Relaxed surfaces of InFNH (Pmn21)

Miller indices refer to the conventional cell with roughly a = 3.4 Å, b = 4.8 Å, c = 5.3 Å. A slab's termination, or an adsorbate's site, needn't be the most stable one. Unless it was free, the lattice is the bulk crystal's, which may come from another functional.

A (120) slab (12 F, 12 H, 12 In and 12 N atoms), relaxed in r2SCAN+rVV10:
48
Lattice="5.4149 0 0 0 8.4596 0 0 0 24.9735" pbc="T T F"
H 3.107 2.666 6.307
N 3.79 3.334 6.663
H 0.228 4.879 7.196
F 2.508 6.927 7.201
In 2.755 4.808 7.673
N 0.708 4.451 7.991
In 5.117 2.529 8.051
F 4.291 0.555 8.161
F 1.426 1.806 9.073
H 0.188 7.946 9.118
In 2.781 7.819 9.194
N 3.462 5.772 9.44
In 0.09 5.48 9.747
N 0.763 7.479 9.824
F 4.186 3.066 9.953
H 2.963 5.365 10.229
N 3.406 0.36 10.987
F 1.402 4.449 11.026
H 0.071 2.281 11.329
In 2.586 2.303 11.251
In 5.386 8.307 11.638
H 2.85 8.285 11.661
N 0.656 1.824 12.037
F 4.356 6.376 12.214
F 1.649 7.298 12.76
N 3.364 3.39 12.936
H 0.143 5.389 13.313
In 2.678 5.367 13.335
H 2.779 2.933 13.644
In 5.293 2.911 13.723
F 4.109 0.765 13.947
N 0.699 4.855 13.987
H 0.256 8.309 14.745
F 1.479 2.148 15.02
N 3.471 6.195 15.149
In 2.798 8.194 15.227
N 0.754 7.902 15.534
In 0.073 5.855 15.779
F 4.133 3.409 15.901
H 2.895 5.728 15.855
F 1.584 4.659 16.813
In 2.41 2.685 16.923
N 3.415 0.763 16.982
In 0.047 0.407 17.301
H 2.935 0.335 17.777
F 5.216 6.747 17.773
N 1.083 1.88 18.311
H 0.399 2.548 18.666

A (110) slab (8 F, 8 H, 8 In and 8 N atoms), relaxed in r2SCAN+rVV10:
32
Lattice="5.4149 0 0 0 5.8409 0 0 0 24.2236" pbc="T T F"
H 3.083 1.701 6.463
N 3.78 2.371 6.788
F 4.294 5.319 7.591
H 0.285 3.908 7.777
In 5.213 1.38 7.907
In 2.876 3.666 8.118
N 0.799 3.256 8.377
F 1.498 0.369 8.703
F 4.266 1.434 9.925
N 3.445 4.211 10.094
In 0.093 3.708 10.342
H 2.946 3.544 10.687
In 2.634 0.254 10.801
H 0.136 0.244 10.998
F 1.496 2.286 11.165
N 0.728 5.377 11.443
N 3.435 0.537 12.781
F 4.204 3.627 13.058
H 2.843 5.669 13.225
In 5.342 5.659 13.422
H 0.238 2.369 13.537
In 2.8 2.205 13.882
N 0.738 1.703 14.13
F 1.558 4.479 14.298
F 4.206 5.545 15.521
N 3.506 2.657 15.847
In 0.168 2.247 16.105
In 2.506 4.533 16.316
H 2.993 2.005 16.447
F 1.587 0.594 16.633
N 1.073 3.542 17.436
H 0.375 4.212 17.76

A (120) slab (18 F, 18 H, 18 In and 18 N atoms), relaxed in r2SCAN+rVV10 with the first 24 atoms held:
72
Lattice="5.4149 0 0 0 8.4596 0 0 0 30.8011" pbc="T T F"
N 3.48 3.299 13.043
F 1.589 7.558 12.998
H 0.213 5.336 13.161
In 2.755 5.279 13.247
In 0.047 2.886 13.669
H 2.92 2.83 13.755
F 4.296 0.607 13.918
N 0.772 4.867 13.873
F 1.589 2.05 14.94
N 3.48 6.25 14.985
H 0.213 8.287 15.103
In 2.755 8.23 15.189
In 0.047 5.837 15.612
H 2.92 5.781 15.698
N 0.772 7.818 15.816
F 4.296 3.559 15.861
N 3.48 0.741 16.928
F 1.589 5.001 16.883
H 0.213 2.779 17.046
In 2.755 2.722 17.132
In 0.047 0.329 17.554
H 2.92 0.272 17.64
N 0.772 2.31 17.758
F 4.296 6.51 17.803
H 3.216 2.701 6.238
N 3.885 3.359 6.638
F 2.422 6.904 7.18
H 0.297 4.845 7.321
In 2.819 4.804 7.66
In 5.184 2.486 8.009
F 4.319 0.531 8.143
N 0.793 4.396 8.097
F 1.5 1.566 8.782
In 2.786 7.857 9.139
H 0.231 7.958 9.224
N 3.543 5.817 9.374
In 0.149 5.5 9.801
F 4.195 3.033 9.937
N 0.827 7.485 9.91
H 3.02 5.432 10.159
N 3.468 0.291 11.004
F 1.576 4.633 11.148
H 0.187 2.37 11.188
In 2.751 2.237 11.345
H 2.89 8.214 11.656
In 0.02 8.339 11.707
N 0.74 1.894 11.904
F 4.369 6.229 12.093
F 1.662 7.838 18.708
N 3.448 3.714 18.898
In 2.727 5.729 19.094
H 0.182 5.854 19.145
In 0.044 3.371 19.456
H 2.895 3.238 19.613
F 4.284 0.975 19.653
N 0.76 5.317 19.797
H 0.312 0.176 20.642
F 1.488 2.575 20.864
N 3.534 6.583 20.891
In 2.857 0.108 21.001
N 0.836 8.251 21.427
H 2.938 6.11 21.578
In 0.079 6.211 21.662
F 4.208 4.042 22.019
N 3.501 1.212 22.704
F 1.611 5.077 22.658
In 2.477 3.122 22.792
In 0.111 0.804 23.141
H 3.004 0.763 23.48
F 5.129 7.164 23.621
N 1.177 2.249 24.163
H 0.509 2.907 24.563
